Relaxed structures from a DFT study of Cl on C's site next to a vacancy of Si in SiC (P63mc); 4H polytype, on the hexagonal site of Si and the quasi-cubic site of C

They can include metastable forms, forms that only their symmetry keeps from distorting, and reference structures, such as a clean host or a free molecule. Many lattices were held, and may come from another functional. Learned potentials proposed many of the starting structures, and made any amorphous part.

A supercell with the defect (79 C, 1 Cl and 79 Si atoms, charge +2, net moment 3 μB), relaxed in HSE06:
159
Lattice="-6.1558 10.6622 0 7.6948 -2.6655 -10.0772 -12.3116 -5.3311 0" pbc="T T T"
Si -6.156 0 -10.075
Si -4.614 2.666 -10.075
C -9.247 -0.223 -8.275
C -7.509 2.788 -8.27
C -6.153 -5.34 -8.193
C -3.065 -5.308 -8.193
C -7.691 -2.679 -8.192
C -4.616 -2.66 -8.188
C -1.53 -2.656 -8.191
C 1.543 -2.657 -8.192
C 4.622 -2.665 -8.193
C -6.158 0.002 -8.186
C -3.078 -0.001 -8.187
C 0.002 -0.006 -8.189
C 3.088 -0.005 -8.186
C 1.53 2.644 -8.188
C -4.603 2.668 -8.187
C -1.538 2.652 -8.191
C -3.08 5.329 -8.189
C -0.013 5.309 -8.194
C -6.144 5.353 -8.189
Cl -10.534 2.528 -8.12
Si -6.159 -3.528 -7.551
Si -3.063 -3.511 -7.555
Si 0.005 -3.542 -7.558
Si -4.618 -0.881 -7.556
Si -1.537 -0.883 -7.559
Si 1.54 -0.885 -7.559
Si -3.077 1.77 -7.557
Si -0.004 1.761 -7.558
Si 3.077 1.773 -7.558
Si -4.622 4.44 -7.556
Si -1.568 4.406 -7.555
Si -3.109 7.098 -7.555
Si -4.599 -5.956 -7.454
Si -7.681 -0.891 -7.548
Si 4.612 -0.887 -7.54
Si -6.143 1.769 -7.548
Si 1.523 4.411 -7.544
Si -7.678 4.472 -7.542
Si -0.224 6.96 -7.455
C -7.694 -6.221 -5.656
C -9.235 -3.553 -5.665
C -6.16 -3.551 -5.661
C -3.081 -3.551 -5.664
C -10.782 -0.891 -5.661
C -7.697 -0.886 -5.663
C -4.622 -0.888 -5.663
C -1.541 -0.888 -5.662
C 1.538 -0.888 -5.663
C -6.156 1.778 -5.661
C -3.08 1.775 -5.663
C -0.003 1.773 -5.661
C -4.619 4.443 -5.662
C -1.542 4.438 -5.664
C -7.697 4.452 -5.659
C -6.158 7.111 -5.665
C -3.082 7.106 -5.664
C -12.333 1.771 -5.642
C -10.778 4.462 -5.642
C -9.244 1.784 -5.432
Si -6.176 -5.313 -5.016
Si -7.7 -2.659 -5.039
Si -4.619 -2.658 -5.036
Si -1.539 -2.663 -5.047
Si -9.236 -0.02 -5.034
Si -6.158 0.004 -5.036
Si -3.083 0 -5.046
Si -0.002 -0.001 -5.049
Si 3.074 0.005 -5.046
Si -10.793 2.679 -5.012
Si -7.675 2.68 -5.033
Si -4.616 2.666 -5.039
Si -1.543 2.66 -5.044
Si 1.537 2.662 -5.047
Si -9.213 5.346 -5.015
Si -6.151 5.336 -5.039
Si -3.082 5.326 -5.038
Si -0.003 5.307 -5.016
Si -4.621 7.997 -5.048
Si -1.565 8.006 -5.016
C -9.225 -5.332 -3.158
C -10.771 -2.659 -3.158
C -7.694 -2.662 -3.153
C -3.084 -0.004 -3.154
C -1.538 2.668 -3.153
C -6.156 5.328 -3.152
C -3.074 5.327 -3.153
C -7.703 7.988 -3.158
C -4.612 7.988 -3.16
C -4.619 -2.667 -3.15
C -12.313 -0.001 -3.141
C -9.236 -0.006 -3.137
C -6.157 0.001 -3.149
C 0.002 -0.004 -3.139
C -13.855 2.665 -3.141
C -10.79 2.674 -3.132
C -7.689 2.67 -3.137
C -4.615 2.665 -3.148
C -12.311 5.332 -3.143
C -9.234 5.331 -3.14
Si -10.748 -4.428 -2.567
Si -1.558 0.897 -2.56
Si -6.158 8.853 -2.568
Si -7.687 -4.433 -2.526
Si -12.31 -1.777 -2.524
Si -9.228 -1.777 -2.517
Si -6.156 -1.774 -2.521
Si -3.082 -1.781 -2.529
Si -13.854 0.887 -2.515
Si -10.771 0.888 -2.515
Si -7.693 0.89 -2.52
Si -4.621 0.89 -2.523
Si -15.391 3.554 -2.525
Si -12.322 3.561 -2.503
Si -9.231 3.553 -2.515
Si -6.15 3.554 -2.514
Si -3.079 3.553 -2.523
Si -10.771 6.222 -2.514
Si -7.691 6.213 -2.519
Si -4.615 6.207 -2.533
C -10.751 -4.428 -0.653
C -6.158 8.858 -0.654
C -12.308 -1.774 -0.625
C -9.231 -1.778 -0.62
C -6.153 -1.775 -0.625
C -13.85 0.89 -0.621
C -10.771 0.89 -0.622
C -7.69 0.888 -0.624
C -4.609 0.886 -0.622
C -1.545 0.891 -0.632
C -6.149 3.55 -0.619
C -3.07 3.548 -0.622
C -15.39 3.554 -0.631
C -12.315 3.556 -0.614
C -9.232 3.551 -0.622
C -13.837 6.229 -0.64
C -10.769 6.218 -0.621
C -7.691 6.216 -0.622
C -4.614 6.202 -0.643
C -9.234 8.88 -0.628
Si 0.015 -0.011 -0.368
Si -13.842 -2.654 -0.015
Si -7.69 -2.664 -0.002
Si -10.771 -2.647 -0.016
Si -12.31 0.009 -0.004
Si -9.23 0.004 -0.006
Si -6.156 -0.001 -0.007
Si -3.088 -0.016 -0.017
Si -10.773 2.666 0.001
Si -7.693 2.662 -0.003
Si -4.613 2.662 -0.001
Si -15.369 5.327 -0.03
Si -9.235 5.324 -0.004
Si -6.153 5.323 -0.002
Si -3.075 5.328 -0.006
Si -10.78 7.99 -0.005
Si -7.712 7.983 -0.018
Si -4.603 7.977 -0.033

A supercell with the defect (79 C, 1 Cl and 79 Si atoms, charge +2, net moment 1 μB), relaxed in HSE06:
159
Lattice="-6.1558 10.6622 0 7.6948 -2.6655 -10.0772 -12.3116 -5.3311 0" pbc="T T T"
Si -6.154 -0.001 -10.076
Si -4.616 2.665 -10.074
C -9.239 -0.21 -8.273
C -7.521 2.769 -8.256
C -6.156 -5.337 -8.193
C -3.067 -5.31 -8.192
C -7.692 -2.677 -8.193
C -4.615 -2.662 -8.189
C -1.53 -2.656 -8.192
C 1.539 -2.659 -8.192
C 4.616 -2.663 -8.194
C -6.154 0 -8.187
C -3.076 -0.002 -8.187
C 0.003 -0.003 -8.19
C 3.086 -0.004 -8.186
C -4.603 2.666 -8.186
C -1.537 2.653 -8.191
C 1.532 2.651 -8.188
C -6.149 5.346 -8.188
C -3.082 5.329 -8.188
C -0.014 5.311 -8.195
Cl -10.563 2.54 -8.131
Si -6.16 -3.526 -7.552
Si -3.063 -3.512 -7.555
Si 0.002 -3.545 -7.557
Si -4.616 -0.883 -7.557
Si -1.536 -0.882 -7.559
Si 1.538 -0.885 -7.559
Si -3.077 1.769 -7.557
Si -0.003 1.765 -7.558
Si 3.077 1.775 -7.558
Si -4.623 4.438 -7.556
Si -1.569 4.407 -7.556
Si -3.113 7.099 -7.555
Si -4.603 -5.952 -7.454
Si -7.678 -0.889 -7.55
Si 4.609 -0.886 -7.54
Si -6.141 1.764 -7.545
Si 1.526 4.42 -7.544
Si -7.683 4.464 -7.537
Si -0.231 6.962 -7.457
C -7.694 -6.22 -5.656
C -9.234 -3.552 -5.665
C -3.081 -3.551 -5.664
C -6.16 -3.55 -5.661
C -10.78 -0.888 -5.661
C -7.695 -0.886 -5.664
C -4.621 -0.888 -5.663
C -1.541 -0.888 -5.662
C 1.538 -0.887 -5.663
C -6.153 1.778 -5.659
C -3.079 1.776 -5.663
C -0.002 1.775 -5.661
C -4.619 4.442 -5.662
C -1.542 4.44 -5.664
C -7.696 4.452 -5.656
C -6.158 7.111 -5.665
C -3.082 7.107 -5.665
C -12.333 1.772 -5.643
C -10.779 4.464 -5.642
C -9.237 1.788 -5.444
Si -6.177 -5.312 -5.015
Si -7.699 -2.658 -5.039
Si -4.619 -2.658 -5.036
Si -1.539 -2.663 -5.047
Si -9.232 -0.017 -5.037
Si -6.157 0.004 -5.035
Si -3.083 0 -5.047
Si -0.002 0 -5.049
Si 3.074 0.006 -5.046
Si -10.791 2.68 -5.018
Si -7.672 2.68 -5.032
Si -4.614 2.667 -5.038
Si -1.542 2.661 -5.045
Si 1.538 2.664 -5.047
Si -9.213 5.347 -5.014
Si -6.15 5.337 -5.038
Si -3.082 5.327 -5.039
Si -0.003 5.309 -5.017
Si -4.621 7.998 -5.048
Si -1.565 8.007 -5.017
C -9.226 -5.332 -3.159
C -10.771 -2.658 -3.158
C -7.695 -2.662 -3.152
C -3.085 -0.004 -3.154
C -1.539 2.669 -3.154
C -6.156 5.329 -3.152
C -3.074 5.328 -3.153
C -7.703 7.989 -3.158
C -4.612 7.989 -3.16
C -4.619 -2.667 -3.149
C -12.313 0 -3.142
C -9.235 -0.004 -3.14
C -6.157 0 -3.148
C 0.001 -0.003 -3.139
C -13.854 2.665 -3.142
C -10.787 2.673 -3.137
C -7.687 2.671 -3.137
C -4.615 2.665 -3.148
C -12.312 5.333 -3.142
C -9.235 5.331 -3.14
Si -10.748 -4.427 -2.566
Si -1.56 0.898 -2.561
Si -6.158 8.854 -2.568
Si -7.689 -4.434 -2.523
Si -12.31 -1.776 -2.524
Si -9.228 -1.776 -2.518
Si -6.156 -1.774 -2.52
Si -3.082 -1.78 -2.529
Si -13.854 0.887 -2.516
Si -10.771 0.889 -2.517
Si -7.693 0.891 -2.52
Si -4.621 0.89 -2.523
Si -15.391 3.554 -2.527
Si -12.32 3.561 -2.505
Si -9.23 3.553 -2.516
Si -6.149 3.555 -2.513
Si -3.08 3.554 -2.523
Si -10.772 6.223 -2.514
Si -7.691 6.214 -2.519
Si -4.615 6.209 -2.533
C -10.753 -4.429 -0.651
C -6.158 8.859 -0.654
C -12.308 -1.774 -0.626
C -9.232 -1.778 -0.62
C -6.155 -1.776 -0.624
C -13.85 0.889 -0.622
C -10.771 0.89 -0.623
C -7.691 0.889 -0.625
C -4.611 0.887 -0.622
C -1.549 0.893 -0.635
C -3.071 3.549 -0.622
C -15.389 3.553 -0.633
C -12.313 3.555 -0.616
C -9.232 3.552 -0.623
C -6.15 3.552 -0.619
C -13.842 6.226 -0.634
C -10.771 6.218 -0.621
C -7.692 6.217 -0.622
C -4.614 6.204 -0.643
C -9.236 8.881 -0.628
Si 0.01 -0.009 -0.372
Si -13.843 -2.652 -0.016
Si -7.693 -2.665 0
Si -10.772 -2.648 -0.016
Si -12.31 0.009 -0.004
Si -9.23 0.005 -0.006
Si -6.158 -0.001 -0.007
Si -3.09 -0.015 -0.018
Si -10.772 2.666 0
Si -7.693 2.664 -0.003
Si -4.614 2.663 -0.001
Si -15.374 5.321 -0.025
Si -9.235 5.324 -0.004
Si -6.153 5.325 -0.003
Si -3.076 5.329 -0.007
Si -10.782 7.99 -0.005
Si -7.712 7.984 -0.019
Si -4.602 7.98 -0.034
